Relaxed structures from a DFT study of gaseous TeMe(SMe); name: (methanethiolato)(methyl)tellurium

They can include metastable forms and fragments. An ion may have rearranged or come apart. Learned potentials proposed many of the starting structures.

The neutral form of TeMe(SMe) (2 C, 6 H, 1 S and 1 Te atoms, singlet), relaxed in ωB97X-D3(BJ):
10
pbc="F F F"
Te -1.381 1.145 -0.071
C -1.791 -0.941 0.05
H -1.026 -1.502 -0.483
H -1.827 -1.236 1.096
H -2.762 -1.112 -0.418
C 1.845 0.696 -0.146
S 0.632 1.112 1.134
H 2.823 0.69 0.339
H 1.839 1.441 -0.94
H 1.648 -0.292 -0.562

The cation of TeMe(SMe) (2 C, 6 H, 1 S and 1 Te atoms, charge +1, doublet), relaxed in ωB97X-D3(BJ):
10
pbc="F F F"
Te -0.199 0.658 1.053
C -2.132 1.104 0.333
H -2.615 1.723 1.089
H -2.033 1.648 -0.605
H -2.673 0.169 0.197
C 2.072 -1.094 -0.36
S 0.385 -0.582 -0.784
H 2.405 -1.691 -1.209
H 2.72 -0.226 -0.251
H 2.07 -1.709 0.538

The anion of TeMe(SMe) (2 C, 6 H, 1 S and 1 Te atoms, charge -1, doublet), relaxed in ωB97X-D3(BJ):
10
pbc="F F F"
Te -1.685 1.255 -0.213
C -1.697 -0.875 0.033
H -0.786 -1.293 -0.394
H -1.729 -1.106 1.096
H -2.567 -1.298 -0.471
C 1.763 0.635 -0.115
S 0.75 1.039 1.332
H 2.807 0.496 0.187
H 1.72 1.435 -0.858
H 1.423 -0.287 -0.596
